Relaxed surfaces of YLaTeO6 (P212121)

Miller indices refer to the conventional cell with roughly a = 9.3 Å, b = 5.4 Å, c = 10.2 Å. A slab's termination, or an adsorbate's site, needn't be the most stable one. Unless it was free, the lattice is the bulk crystal's, which may come from another functional.

A (112) slab (12 La, 72 O, 12 Te and 12 Y atoms), relaxed in r2SCAN with the first 39 atoms held:
108
Lattice="10.7694 0 0 -5.2687 13.8386 0 0 0 25.8425" pbc="T T F"
O -1.926 5.803 11.125
O 2.471 2.447 11.301
O -4.103 13.673 11.269
O 3.418 12.121 11.775
Y 4.849 3.405 11.899
O 3.734 7.363 11.924
O 7.039 8.846 11.865
O 0.854 13.248 11.87
O -0.033 10.468 12.018
Te 2.694 0.673 12.061
Te 1.613 11.499 12.062
O 7.077 2.991 12.193
O 0.637 5.987 12.24
O 2.433 9.778 12.336
La 9.93 0.185 12.553
O 5.594 5.421 12.711
O 4.29 1.434 12.826
Y 4.661 9.517 12.772
O 9.543 2.728 12.906
Y 0.945 8.176 12.864
La 1.003 3.737 13.011
O 3.211 4.648 12.978
La 7.599 6.728 12.96
La -2.262 10.652 13.016
O -2.243 13.041 13.267
O 1.464 1.31 13.445
Te 4.066 6.277 13.485
O -1.23 8.201 13.558
Te 7.898 2.853 13.931
O 6.299 10.69 13.926
O 1.392 11.881 13.918
Y 5.814 0.204 14.004
O 7.99 0.897 13.974
O 5.296 7.707 14.011
O 8.119 4.734 14.166
O 2.469 7.099 14.183
O 6.093 2.616 14.574
O 3.916 10.485 14.718
O 5.222 13.098 14.75
O 3.953 3.288 7.721
O 5.918 5.363 7.654
O 0.562 1.58 8.428
O 8.69 2.386 8.409
O 2.833 13.488 8.541
O 6.514 10.598 8.582
Te 5.359 3.957 8.747
O -1.044 12.106 8.673
Te 9.624 0.803 8.756
O -0.96 6.032 8.756
O 3.041 9.361 8.811
O 5.288 12.968 8.845
Y 7.659 6.41 8.915
La 1.946 3.377 9.145
O -2.408 8.554 9.322
Y -3.223 12.582 9.342
Y 3.727 11.286 9.401
O 1.64 5.761 9.536
O 5.934 7.791 9.526
La -0.486 10.03 9.549
La 0.459 13.676 9.501
La 3.492 7.41 9.576
O 5.566 2.31 9.699
O 6.919 4.498 9.788
O 4.181 4.667 10.022
Te 6.801 9.438 10.023
O 1.504 11.419 10.108
Te -0.053 6.014 10.418
O 3.553 0.086 10.478
O 9.359 1.171 10.57
Y 8.626 3.336 10.588
O -0.003 4.036 10.551
O 0.262 7.909 10.599
O -2.678 10.851 10.616
O 5.161 10.192 10.742
O 0.827 4.268 15.239
O 4.243 5.614 15.317
O 0.703 8.842 15.295
O -1.74 10.15 15.259
Y 2.031 0.332 15.385
O 7.954 7.297 15.46
Te -1.162 8.308 15.585
Te 5.47 11.297 15.56
O -1.006 13.781 15.58
O 8.603 2.783 15.712
O -0.375 6.618 16.047
La 1.995 10.741 16.014
O 2.749 2.388 16.212
Y 1.977 6.572 16.249
O -3.714 12.19 16.228
La 9.034 0.469 16.31
Y 8.734 5.03 16.344
O 1.51 13.4 16.292
La 5.004 3.595 16.502
La 5.542 7.494 16.478
O 0.416 1.546 16.578
O 6.138 9.853 16.619
Te 1.168 3.329 16.8
O 4.162 11.948 16.831
O 6.612 5.116 16.997
O 3.399 7.918 16.974
Y -2.255 10.882 17.255
Te -0.207 13.48 17.253
O -1.445 8.818 17.384
O 0.052 11.576 17.364
O 2.354 4.628 17.498
O -0.369 3.934 17.66
O 5.453 1.34 17.857
O -1.868 13.112 18.022

A (210) slab (12 La, 72 O, 12 Te and 12 Y atoms), relaxed in r2SCAN with the first 40 atoms held:
108
Lattice="10.1629 0 0 0 14.3121 0 0 0 26.3472" pbc="T T F"
O 2.184 6.202 11.284
O 5.516 2.174 11.354
O 0.435 0.843 11.46
O 7.265 11.127 11.53
O 7.594 8.28 11.948
Te 6.188 9.634 12.096
O 7.979 14.259 12.052
O 3.188 0.971 12.234
Te 3.975 2.745 12.324
O 4.238 4.658 12.33
La 4 12.978 12.39
O 0.048 4.692 12.52
O 4.647 10.682 12.508
O 1.893 11.467 12.513
La 6.162 6.069 12.601
O 0.844 8.001 12.605
O 5.033 8.194 12.61
O 7.65 4.052 12.709
Y 7.161 1.836 12.957
Y 3.002 9.151 13.094
Y 8.083 12.317 13.253
Y 2.079 5.321 13.39
O 2.569 3.104 13.638
La 1.081 1.087 13.746
O 10.115 13.274 13.738
O 5.925 13.468 13.742
O 5.13 2.464 13.827
O 6.975 10.002 13.834
O 9.728 10.786 13.839
O 9.319 2.498 14.017
Te 9.057 4.411 14.023
La 9.082 8.49 13.957
O 8.27 6.185 14.114
O 2.898 7.21 14.295
Te 1.106 11.834 14.251
O 2.513 13.188 14.399
O 2.184 10.341 14.818
O 5.516 6.313 14.888
O 0.435 4.982 14.993
O 7.265 0.954 15.063
O 5.398 12.348 7.805
O 7.124 6.864 7.912
O 7.423 4.019 8.469
O 3.985 0.434 8.593
O 4.874 4.081 8.673
Te 6.207 5.47 8.719
O 8.141 10.218 8.696
O 3.04 11.222 8.701
O 4.63 6.559 8.949
Te 4.019 12.865 8.92
O 0 0.702 8.98
O 1.983 7.343 9.014
La 3.909 8.797 8.992
La 6.186 1.93 9.153
O 1.088 3.791 9.25
O 7.501 14.242 9.275
Y 7.202 11.921 9.388
Y 2.848 4.986 9.539
Y 8.085 8.34 9.586
Y 1.939 1.27 9.875
O 2.542 13.288 10.139
O 0.026 9.17 10.17
O 5.829 9.332 10.208
La 9.32 4.276 10.254
O 9.708 6.68 10.26
La 0.999 11.295 10.276
Te 9.017 0.31 10.422
O 6.917 5.781 10.397
O 5.158 12.656 10.375
O 9.332 12.7 10.4
O 8.217 2.081 10.593
O 3.054 3.034 10.687
Te 1.098 7.677 10.693
O 2.548 9.071 10.872
O 7.629 12.397 15.475
O 8.135 4.122 15.66
Te 6.179 13.792 15.654
O 3.135 5.075 15.754
Te 3.936 6.846 15.925
O 4.25 8.768 15.947
O 1.836 1.375 15.95
O 0.076 8.812 15.972
O 4.626 0.476 16.088
La 4.238 2.88 16.094
La 6.081 10.174 16.072
O 0.748 12.136 16.139
O 7.623 8.18 16.208
O 5.107 12.299 16.177
Y 7.02 5.886 16.473
Y 7.93 2.17 16.809
Y 3.003 13.129 16.761
Y 2.12 9.547 16.959
O 6.169 3.365 17.097
O 2.419 7.226 17.073
La 1.105 5.226 17.194
O 7.065 14.125 17.334
O 9.711 0.597 17.398
O 5.082 6.454 17.367
Te 9.1 8.603 17.427
La 8.99 12.671 17.355
Te 1.126 1.686 17.628
O 8.122 10.247 17.646
O 9.955 3.075 17.675
O 3.06 11.25 17.652
O 9.067 6.722 17.754
O 2.341 3.137 17.878
O 2.042 0.292 18.435
O 0.317 9.12 18.542

A (012) slab (12 La, 72 O, 12 Te and 12 Y atoms), relaxed in r2SCAN:
108
Lattice="9.293 0 0 0 14.8917 0 0 0 27.0684" pbc="T T F"
O 5.4 13.319 7.797
O 1.279 8.446 8.351
O 4.042 10.579 8.518
O 3.36 4.002 8.624
O 1.621 11.297 8.689
Y 3.413 12.842 8.742
O 7.392 11.775 8.929
La 4.793 2.279 9.012
O 6.303 4.212 8.967
O 6.921 8.123 9.056
Te 2.464 9.632 9.081
La 4.516 5.968 9.209
O 3.61 0.154 9.258
O 6.602 0.402 9.292
Te 6.516 13.405 9.292
O 1.136 1.429 9.371
Y 6.049 9.921 9.508
O 3.707 8.348 9.769
Y 1.471 3.643 10.029
O 8.6 5.456 10.099
O 1.785 13.523 10.128
La 8.804 7.723 10.174
O 5.101 12.695 10.353
O 8.542 2.949 10.453
Te 2.209 0.463 10.552
Te 7.198 4.285 10.672
O 7.802 13.6 10.715
O 2.892 5.398 10.77
O 1.763 9.828 10.827
La 0.177 11.856 10.757
O 3.073 2.22 10.884
O 5.871 5.672 11.043
O 6.05 2.706 11.098
Y 7.904 0.979 11.241
O 7.894 9.99 11.154
O 5.402 9.421 11.549
O 0.757 0.522 11.821
O 3.24 14.808 12.125
O 1.193 4.223 12.218
O 1.387 7.186 12.176
Y 3.309 8.895 12.231
O 7.607 7.763 12.49
O 7.45 4.519 12.574
Te 2.452 5.613 12.599
O 6.266 0.257 12.698
Te 6.864 9.556 12.775
La 4.858 13.077 12.801
La 4.437 2.177 12.937
O 3.871 6.883 12.935
O 3.608 11.046 13.018
O 1.016 12.144 13.028
O 6.557 11.416 13.105
Y 6.052 6.253 13.25
O 3.684 4.376 13.426
O 8.331 1.59 13.642
Y 1.405 14.605 13.818
O 5.663 8.715 14.04
O 1.911 9.442 13.963
O 8.255 9.813 14.05
La 9.083 3.79 14.131
O 8.517 13.976 14.133
La 0.211 7.782 14.267
Te 2.217 11.303 14.293
O 1.619 5.71 14.37
Te 7.099 0.354 14.469
O 2.803 1.448 14.494
O 2.961 13.096 14.578
Y 7.956 11.964 14.837
O 5.839 1.744 14.85
O 7.887 6.05 14.943
O 6.033 13.673 14.892
O 5.403 5.445 15.248
O 0.756 11.438 15.519
Y 3.258 4.988 15.827
O 3.248 10.868 15.915
O 1.224 0.295 16.025
O 1.403 3.261 15.971
O 7.719 3.747 16.184
O 6.41 11.031 16.242
O 7.539 0.569 16.298
La 4.823 9.003 16.311
Te 2.552 1.682 16.397
O 3.156 7.259 16.354
Te 6.856 5.504 16.516
O 3.896 3.018 16.615
O 0.454 8.164 16.716
O 6.431 7.336 16.94
La 4.158 13.135 16.895
O 3.954 0.511 16.969
Y 6.118 2.324 17.039
O 8.354 12.511 17.3
Y 1.402 10.938 17.561
O 5.783 4.538 17.697
O 1.955 5.565 17.776
O 8.256 5.813 17.81
Te 1.87 7.454 17.777
La 9.163 -0.001 17.859
Te 7.11 11.227 17.988
O 2.275 12.736 18.012
O 1.656 1.755 18.102
La 0.146 3.688 18.057
O 2.745 9.084 18.14
Y 8.059 8.017 18.327
O 8.007 1.965 18.444
O 6.267 9.561 18.379
O 8.688 10.279 18.55
O 5.926 12.412 18.717
O 0.753 7.54 19.272

A (211) slab (16 La, 96 O, 16 Te and 16 Y atoms), relaxed in r2SCAN with the first 59 atoms held:
144
Lattice="11.5284 0 0 -5.1385 13.3579 0 0 0 28.8103" pbc="T T F"
O 0.324 7.975 12.011
O 7.209 0.668 12.106
O 0.181 12.01 12.172
O 9.92 1.573 12.279
La 9.857 4.019 12.398
Te 11.279 0.195 12.452
Te 5.348 0.564 12.516
O -1.891 6.395 12.499
O -2.412 8.86 12.53
O -4.469 11.858 12.533
O 4.891 2.437 12.608
La 1.676 10.116 12.587
O 5.483 9.596 12.846
Y 2.426 2.199 12.9
Y 1.954 6.122 12.923
O 3.035 8.178 12.91
La -2.182 11.225 12.908
Te 4.895 7.771 13.027
O 4.238 5.975 13.133
O 3.577 0.267 13.295
O 6.667 7.001 13.349
Te -1.035 7.847 13.394
La 5.998 4.375 13.496
O 4.828 12.7 13.574
O 0.606 1.136 13.875
O 2.192 4.133 14.024
O -0.326 9.57 13.996
O 8.001 2.985 14.086
Y 8.289 0.721 14.16
O 6.006 0.516 14.315
O 0.277 6.752 14.283
O 2.783 11.066 14.496
O -1.442 4.473 14.749
Y 5.249 10.781 14.743
O 4.924 8.176 14.927
O -1.954 7.82 15.091
O -2.246 11.422 15.349
O 4.64 4.114 15.443
O 2.75 2.099 15.51
O 7.351 5.02 15.617
La 7.287 7.465 15.735
Te 8.709 3.642 15.789
O 7.069 9.841 15.837
La 4.246 0.204 15.925
O 9.629 1.946 15.87
Te 2.779 4.01 15.854
O 2.322 5.884 15.945
O 6.547 12.306 15.868
La 0.387 1.314 16.246
Y -0.143 5.646 16.238
O 0.465 11.624 16.248
O 2.914 13.043 16.184
Y -0.615 9.569 16.261
Te 2.326 11.217 16.365
O 1.668 9.421 16.471
O 1.007 3.713 16.633
O 4.098 10.448 16.687
Te -3.604 11.293 16.732
La 3.429 7.822 16.834
O 8.227 4.024 7.874
O -1.713 11.039 7.969
Y -1.186 3.531 8.317
O 10.324 1.41 8.48
O 3.415 0.84 8.656
O 3.006 4.621 8.713
O 4.422 10.595 8.691
O 2.53 8.605 8.778
O 2.028 12.209 8.856
O 0.2 5.419 9.03
O -4.275 11.412 8.986
La 1.009 0.553 9.066
O 0.862 2.94 9.17
O 5.628 4.787 9.243
La 4.205 6.615 9.296
O -1.825 8.637 9.277
Te -2.808 10.24 9.251
Te 2.668 10.463 9.278
Y -0.413 12.382 9.323
O 8.054 6.14 9.529
Y 4.435 2.631 9.554
Te 7.477 4.34 9.58
O 6.747 2.542 9.695
La 0.277 7.775 9.656
Te 1.598 4.462 9.995
O 0.886 10.18 9.977
La 8.619 0.943 10.06
O 9.223 3.445 10.169
O 7.421 9.28 10.297
O 2.258 6.237 10.619
O -1.978 11.293 10.552
O 4.821 0.722 10.706
Y 5.686 10.662 10.728
O 5.42 12.882 10.758
O 2.89 3.415 11.002
O 3.365 10.601 11.019
O 5.288 7.6 11.119
O 1.128 1.028 11.393
Y 7.813 7.281 11.364
O 7.375 4.688 11.532
O 0.599 4.503 11.654
O 7.441 2.824 16.994
O 9.599 4.534 17.252
O -0.372 7.558 17.395
O -2.896 12.989 17.394
O 5.359 6.409 17.478
Y 5.718 4.188 17.626
O -2.296 10.167 17.587
O 5.37 1.207 17.714
O 3.421 3.897 17.677
O 7.419 7.935 18.04
Y 7.825 0.882 18.1
O 2.333 11.691 18.265
O 6.995 11.212 18.436
O 0.495 1.711 18.59
O 2.041 7.58 18.667
O 9.828 0.06 18.829
O 0.219 5.491 18.87
O 4.74 8.587 18.873
La 4.678 10.947 19.042
O 7.09 5.424 19.165
Te 6.101 7.113 19.186
La 1.734 3.694 19.269
Te 0.2 7.423 19.254
O -0.166 9.322 19.344
Te 4.919 1.271 19.542
O 9.022 2.338 19.502
O 5.478 3.033 19.637
La 9.33 4.841 19.551
Y -2.797 9.141 19.584
Y -3.141 12.731 19.744
O -0.845 12.83 19.666
Te 10.667 1.461 19.861
O 3.097 1.688 19.924
O -1.59 7.142 19.889
O 6.592 0.504 20.052
La 0.931 11.19 20.097
O 4.675 6.404 20.232
Y 3.156 7.97 20.523
O -0.319 3.119 20.613
O 6.956 8.059 20.555
O 2.971 10.158 20.568
O -2.655 10.958 20.63
O 0.027 0.221 20.899
O 1.054 7.313 20.944

A (100) slab (8 La, 48 O, 8 Te and 8 Y atoms), relaxed in r2SCAN:
72
Lattice="5.4424 0 0 0 10.1629 0 0 0 33.6851" pbc="T T F"
La 4.204 3.984 8.13
O 0.737 7.294 8.345
O 3.427 10.114 8.499
O 3.117 6.014 8.563
O 5.329 2.045 8.948
Y 4.265 8.131 9.083
O 2.843 2.635 9.237
O 0.585 4.672 9.202
Te 1.548 6.276 9.71
Te 3.93 1.111 9.895
O 4.941 9.743 10.487
O 2.64 7.649 10.567
Y 1.238 2.963 10.772
O 0.1 6.96 10.839
O 2.263 5.067 11.018
O 2.403 0.85 11.066
O 4.643 2.173 11.383
La 1.21 9.15 11.963
La 3.884 6.178 12.485
O 1.914 2.895 12.986
O 5.123 4.254 13.195
O 5.025 0.07 13.351
Y 3.96 2.094 13.54
O 2.844 8.268 13.547
O 5.364 7.658 13.877
O 2.21 5.517 14.022
Te 1.16 3.968 14.401
Te 4.239 9.065 14.643
O 3.143 0.432 14.973
O 0.039 2.565 15.18
O 2.58 3.19 15.473
Y 1.444 7.15 15.493
O 0.419 5.115 15.747
O 0.237 9.318 15.902
O 3.455 7.988 16.032
La 1.503 1.084 16.575
La 4.224 3.997 17.11
O 0.733 7.256 17.653
O 2.958 5.926 17.783
O 3.14 10.129 17.938
O 5.301 1.892 18.212
Y 4.165 8.094 18.192
O 2.76 2.517 18.505
O 0.422 4.649 18.712
Te 1.517 6.179 19.042
Te 3.881 1.114 19.284
O 4.931 9.727 19.663
O 2.643 7.586 19.808
Y 1.239 2.988 20.145
O 0.123 6.976 20.138
O 2.304 5.011 20.334
O 2.402 0.827 20.49
O 4.635 2.187 20.7
La 1.163 9.067 21.201
La 3.932 6.094 21.722
O 1.922 2.908 22.302
O 5.124 4.232 22.619
O 4.985 0.014 22.668
O 2.821 8.284 22.846
Y 3.96 2.118 22.913
O 5.361 7.595 23.118
O 2.219 5.501 23.198
Te 1.209 3.97 23.79
Te 4.269 8.968 23.975
O 0.122 2.447 24.448
O 3.306 0.41 24.483
Y 1.543 7.113 24.602
O 2.607 3.037 24.737
O 0.396 9.231 25.122
O 0.706 5.131 25.186
O 3.458 7.951 25.341
La 1.482 1.097 25.555

A (101) slab (8 La, 48 O, 8 Te and 8 Y atoms), relaxed in r2SCAN with the first 26 atoms held:
72
Lattice="5.4424 0 0 0 13.7712 0 0 0 29.2456" pbc="T T F"
O 0.769 9.049 12.038
O 0.423 6.177 12.062
Y 3.977 2.45 12.506
O 2.995 8.17 13.062
O 2.593 4.58 13.193
O 0.059 3.91 13.377
O 2.662 10.754 13.415
La 1.198 12.791 13.438
O 5.019 0.78 13.69
La 4.244 6.27 13.837
Te 1.536 9.199 13.799
O 0.128 10.51 14.067
O 0.472 7.814 14.567
O 3.193 2.207 14.678
O 2.85 13.282 15.179
Te 4.258 0.822 15.447
La 1.523 3.751 15.408
O 2.298 9.241 15.556
La 3.919 11.001 15.807
O 5.384 13.038 15.831
O 2.78 6.112 15.868
O 5.314 5.441 16.053
O 0.273 1.851 16.183
Y 1.256 7.571 16.74
O 3.49 0.972 17.207
O 3.144 3.844 17.184
O 3.465 9.635 7.711
O 2.768 7.014 8.454
O 2.304 2.899 8.698
La 1.695 11.218 8.71
Te 4.157 8.268 8.75
O 5.296 6.768 8.926
La 3.644 4.551 8.958
O 2.864 13.484 8.987
O 0.317 9.288 9.239
O 0.1 12.805 9.287
Y 1.475 1.295 9.858
Y 1.425 7.46 10.448
O 3.23 11.318 10.351
O 3.44 8.551 10.456
Te 4.039 13.109 10.459
O 2.226 5.304 10.566
O 4.786 1.093 10.728
O 5.112 3.84 10.783
O 1.925 2.678 11.598
O 2.588 13.763 11.606
Te 1.153 4.42 11.871
O 5.004 12.216 11.863
Y 4.216 10.056 11.97
Y 1.495 13.736 17.276
Te 3.874 5.601 17.374
O 2.283 11.577 17.382
O 4.646 7.343 17.648
O 5.309 10.029 17.64
O 2.391 6.181 18.463
O 2.064 8.928 18.517
O 4.948 4.717 18.679
O 0.719 1.47 18.789
Y 4.146 2.561 18.798
Te 1.318 10.683 18.787
O 0.508 12.475 18.895
Y 4.197 8.726 19.388
O 3.039 0.733 20.006
O 2.821 10.987 19.959
O 2.575 3.254 20.32
La 0.923 5.47 20.287
O 0.142 10.308 20.259
Te 1.436 1.753 20.495
O 5.026 7.122 20.548
La 4.416 12.575 20.536
O 0.047 3.007 20.791
O 0.743 0.386 21.535

A (112) slab (12 La, 72 O, 12 Te and 12 Y atoms), relaxed in r2SCAN with the first 39 atoms held:
108
Lattice="10.7694 0 0 -5.2687 13.8386 0 0 0 26.0193" pbc="T T F"
O -1.926 5.803 11.125
O 2.471 2.447 11.301
O -4.103 13.673 11.269
O 3.418 12.121 11.775
Y 4.849 3.405 11.899
O 3.734 7.363 11.924
O 7.039 8.846 11.865
O 0.854 13.248 11.87
O -0.033 10.468 12.018
Te 2.694 0.673 12.061
Te 1.613 11.499 12.062
O 7.077 2.991 12.193
O 0.637 5.987 12.24
O 2.433 9.778 12.336
La 9.93 0.185 12.553
O 5.594 5.421 12.711
O 4.29 1.434 12.826
Y 4.661 9.517 12.772
O 9.543 2.728 12.906
Y 0.945 8.176 12.864
La 1.003 3.737 13.011
O 3.211 4.648 12.978
La 7.599 6.728 12.96
La -2.262 10.652 13.016
O -2.243 13.041 13.267
O 1.464 1.31 13.445
Te 4.066 6.277 13.485
O -1.23 8.201 13.558
Te 7.898 2.853 13.931
O 6.299 10.69 13.926
O 1.392 11.881 13.918
Y 5.814 0.204 14.004
O 7.99 0.897 13.974
O 5.296 7.707 14.011
O 8.119 4.734 14.166
O 2.469 7.099 14.183
O 6.093 2.616 14.574
O 3.916 10.485 14.718
O 5.222 13.098 14.75
O 3.862 2.261 8.21
O 8.731 2.308 8.297
O 0.574 1.425 8.411
O 2.814 13.425 8.508
Te 5.402 3.418 8.56
O 6.507 10.582 8.558
Te 9.609 0.727 8.749
O -0.809 6.114 8.738
O -1.07 12.058 8.672
O 2.974 9.328 8.773
O 5.248 12.885 8.909
La 1.959 3.214 9.132
Y 7.874 6.478 9.142
O 7.035 4.55 9.303
Y -3.235 12.607 9.323
O -2.359 8.637 9.374
Y 3.68 11.262 9.393
O 5.986 7.772 9.473
La -0.447 10.032 9.547
La 0.423 13.664 9.488
O 1.756 5.683 9.604
La 3.493 7.437 9.603
O 4.3 4.413 9.766
O 5.98 2.231 9.932
Te 6.79 9.459 10.017
O 1.501 11.42 10.108
Te 0.045 5.974 10.413
O 3.556 0.053 10.504
O 9.316 1.162 10.545
Y 8.489 3.301 10.455
O -0.062 4.021 10.52
O 0.35 7.88 10.586
O -2.762 10.897 10.645
O 5.091 10.092 10.698
O 0.804 4.295 15.244
O 0.655 8.922 15.165
O 4.289 5.622 15.312
O -1.794 10.155 15.262
Y 2.027 0.318 15.378
O 7.982 7.288 15.438
Te -1.14 8.342 15.557
Te 5.464 11.282 15.562
O -1.012 13.796 15.571
O 8.605 2.782 15.714
O -0.344 6.651 16.011
La 1.978 10.721 16.077
O 2.757 2.409 16.169
O -3.726 12.18 16.237
La 9.038 0.455 16.302
Y 8.805 5.008 16.323
Y 1.968 6.588 16.277
O 1.5 13.443 16.331
La 5.785 7.403 16.431
La 5.012 3.585 16.495
O 0.429 1.553 16.576
O 6.136 9.82 16.606
Te 1.181 3.331 16.788
O 4.175 11.947 16.841
O 6.67 5.138 16.974
O 3.638 7.783 17.188
O 2.385 8.523 17.288
Y -2.262 10.892 17.264
Te -0.231 13.512 17.252
O -1.446 8.815 17.361
O 0.014 11.606 17.362
O 2.363 4.637 17.481
O -0.348 3.94 17.664
O 5.396 1.391 17.841
O -1.9 13.151 18.008

A (211) slab (16 La, 96 O, 16 Te and 16 Y atoms), relaxed in r2SCAN with the first 58 atoms held:
144
Lattice="11.5284 0 0 -5.1385 13.3579 0 0 0 29.0231" pbc="T T F"
O 0.324 7.975 12.224
O 7.209 0.668 12.318
O 0.181 12.01 12.385
O 9.92 1.573 12.492
La 9.857 4.019 12.61
Te 11.279 0.195 12.664
Te 5.348 0.564 12.729
O -1.891 6.395 12.712
O -2.412 8.86 12.743
O -4.469 11.858 12.745
O 4.891 2.437 12.82
La 1.676 10.116 12.8
Y 2.426 2.199 13.113
Y 1.954 6.122 13.136
O 3.035 8.178 13.123
O 5.483 9.596 13.059
La -2.182 11.225 13.121
Te 4.895 7.771 13.24
O 4.238 5.975 13.346
O 3.577 0.267 13.508
O 6.667 7.001 13.562
Te -1.035 7.847 13.607
La 5.998 4.375 13.709
O 4.828 12.7 13.787
O 0.606 1.136 14.087
O 2.192 4.133 14.236
O -0.326 9.57 14.209
O 8.001 2.985 14.299
Y 8.289 0.721 14.373
O 6.006 0.516 14.528
O 0.277 6.752 14.496
O 2.783 11.066 14.708
O -1.442 4.473 14.962
Y 5.249 10.781 14.956
O 4.924 8.176 15.14
O -1.954 7.82 15.304
O -2.246 11.422 15.562
O 2.75 2.099 15.723
O 4.64 4.114 15.656
O 7.351 5.02 15.83
La 7.287 7.465 15.948
Te 8.709 3.642 16.002
O 7.069 9.841 16.049
La 4.246 0.204 16.138
O 9.629 1.946 16.083
Te 2.779 4.01 16.067
O 6.547 12.306 16.08
O 2.322 5.884 16.158
O 2.914 13.043 16.397
La 0.387 1.314 16.459
Y -0.143 5.646 16.451
Y -0.615 9.569 16.474
O 0.465 11.624 16.461
Te 2.326 11.217 16.578
O 1.668 9.421 16.684
O 1.007 3.713 16.846
O 4.098 10.448 16.9
Te -3.604 11.293 16.944
O 8.228 4.046 8.095
O -1.661 11.034 8.195
O 4.556 0.881 8.284
Y -1.187 3.557 8.519
O 10.273 1.413 8.681
O 3.201 0.793 8.872
O 3.014 4.605 8.917
O 4.483 10.531 8.919
O 2.553 8.583 9.002
O 2.139 12.202 9.103
O 0.215 5.408 9.239
O -4.242 11.415 9.21
La 0.824 0.532 9.297
O 0.836 2.925 9.377
O 5.644 4.779 9.482
La 4.204 6.606 9.512
O -1.798 8.631 9.489
Te -2.766 10.247 9.471
Te 2.725 10.436 9.501
Y -0.296 12.334 9.541
Y 4.528 2.638 9.725
O 8.06 6.169 9.734
Te 7.505 4.37 9.809
La 0.288 7.761 9.866
O 6.798 2.572 9.966
Te 1.611 4.432 10.206
O 0.921 10.195 10.165
La 8.577 0.949 10.282
O 9.252 3.481 10.378
O 7.452 9.281 10.508
O 2.267 6.217 10.831
O -1.933 11.266 10.784
O 4.807 0.715 10.919
Y 5.718 10.64 10.95
O 5.419 12.881 10.958
O 2.895 3.379 11.193
O 3.398 10.56 11.247
O 5.292 7.607 11.333
O 1.111 1.032 11.606
Y 7.82 7.289 11.584
O 7.402 4.722 11.755
O 0.61 4.488 11.866
La 3.472 7.812 17.005
O 7.446 2.821 17.184
O 9.604 4.562 17.439
O -2.903 13.036 17.523
O -0.371 7.594 17.583
O 5.391 6.419 17.666
Y 5.725 4.183 17.833
O -2.281 10.223 17.831
O 5.415 1.303 17.886
O 3.406 3.883 17.889
Y 7.89 0.877 18.317
O 7.454 7.955 18.254
O 2.329 11.685 18.471
O 7.012 11.266 18.643
O 2.068 7.662 18.849
O 0.278 5.549 18.992
O 0.497 1.418 19.134
O 4.772 8.578 19.065
La 4.664 10.944 19.219
O 4.596 13.329 19.293
O 7.094 5.429 19.364
Te 6.129 7.116 19.39
Te 0.234 7.461 19.431
O 9.069 2.423 19.519
La 1.657 3.652 19.48
O -0.15 9.361 19.543
O -0.762 12.822 19.622
Te 4.963 1.299 19.711
La 9.384 4.887 19.736
Y -2.785 9.17 19.817
Y -2.982 12.773 19.779
O 5.456 3.071 19.861
O -1.549 7.192 20.087
O 3.145 1.619 20.199
O 6.599 0.542 20.292
Te 10.509 1.515 20.346
La 0.97 11.197 20.308
O 4.705 6.411 20.439
O -0.36 3.38 20.671
Y 3.183 7.971 20.71
O 6.982 8.069 20.764
O 2.992 10.164 20.785
O -2.677 11.039 20.832
O 1.084 7.322 21.122

A (210) slab (12 La, 72 O, 12 Te and 12 Y atoms), relaxed in r2SCAN:
108
Lattice="10.1629 0 0 0 14.3121 0 0 0 26.1355" pbc="T T F"
O 7.18 11.007 7.839
O 9.13 0.863 8.429
O 7.461 8.223 8.433
O 8.013 14.211 8.507
Te 3.761 2.835 8.552
O 3.05 0.857 8.68
O 4.03 4.892 8.707
O 4.916 8.22 8.724
Te 6.222 9.64 8.659
O 4.625 10.695 8.743
O 0.04 4.843 8.801
La 6.141 6.05 9.042
O 1.993 11.376 8.992
La 3.926 12.984 9.003
O 1.238 7.83 9.115
O 7.565 4.033 9.161
Y 7.438 1.788 9.498
Y 2.93 9.152 9.538
Y 1.984 5.613 9.629
Y 8.08 12.243 9.627
O 5.178 2.427 9.726
O 2.467 3.167 9.905
La 0.978 1.04 9.974
O 10.139 13.187 10.014
La 9.416 8.332 10.124
O 5.952 13.424 10.167
Te 9.093 4.503 10.272
O 6.892 10.108 10.329
O 9.722 10.708 10.258
O 8.251 6.245 10.41
O 9.417 2.611 10.482
Te 1.098 11.771 10.642
O 3.017 7.224 10.8
O 2.506 13.172 10.816
O 5.63 6.381 11.24
O 0.452 5.184 11.274
O 2.245 10.358 11.301
O 7.238 0.999 11.547
O 8.054 4.177 11.914
O 7.71 12.498 11.896
Te 6.224 13.74 12.073
La 4.025 2.762 12.169
O 3.398 5.073 12.211
O 1.834 1.381 12.288
Te 4.116 6.878 12.312
O 4.361 8.802 12.279
O 4.638 0.454 12.374
O 0.244 8.751 12.372
O 7.816 8.234 12.505
O 0.799 12.188 12.512
O 5.092 12.263 12.501
La 6.283 10.168 12.646
Y 7.314 6.062 12.8
Y 3.05 13.141 13.003
Y 8.131 2.294 13.133
Y 2.233 9.372 13.336
La 1.201 5.266 13.49
O 0.01 3.171 13.635
O 5.88 3.247 13.623
O 2.735 7.201 13.63
O 9.72 0.668 13.761
O 5.326 6.683 13.763
Te 9.197 8.557 13.824
O 6.915 14.053 13.847
O 9.443 6.633 13.856
O 8.479 10.361 13.924
La 9.107 12.672 13.966
Te 1.142 1.694 14.062
O 2.628 2.936 14.24
O 2.972 11.257 14.222
O 2.157 0.123 14.589
O 7.327 5.076 14.834
O 0.549 9.053 14.896
O 5.533 10.25 14.862
O 7.588 2.262 15.32
O 8.098 8.21 15.335
Te 6.179 3.663 15.494
O 3.169 9.19 15.725
O 4.335 12.823 15.653
O 1.81 5.326 15.806
O 4.641 4.726 15.878
Te 4.011 10.931 15.864
O 0.87 2.011 15.969
La 4.334 7.102 16.011
O 5.058 2.247 16.121
La 6.06 0.082 16.162
O 7.549 12.267 16.231
O 0.097 13.007 16.409
Y 2.998 3.192 16.509
Y 7.065 9.821 16.506
Y 8.012 6.283 16.597
Y 2.356 13.646 16.638
O 6.32 7.604 17.021
O 2.483 11.401 16.974
La 9.007 2.45 17.132
O 7.075 4.058 17.143
La 1.06 9.384 17.094
O 5.121 10.591 17.335
O 9.707 4.739 17.393
O 9.998 7.214 17.411
O 9.112 10.542 17.429
O 8.131 0.265 17.455
Te 1.14 5.794 17.476
O 2.932 1.223 17.629
Te 8.843 12.599 17.583
O 4.048 0.259 17.706
O 2.38 7.211 17.702
O 2.099 4.428 18.297
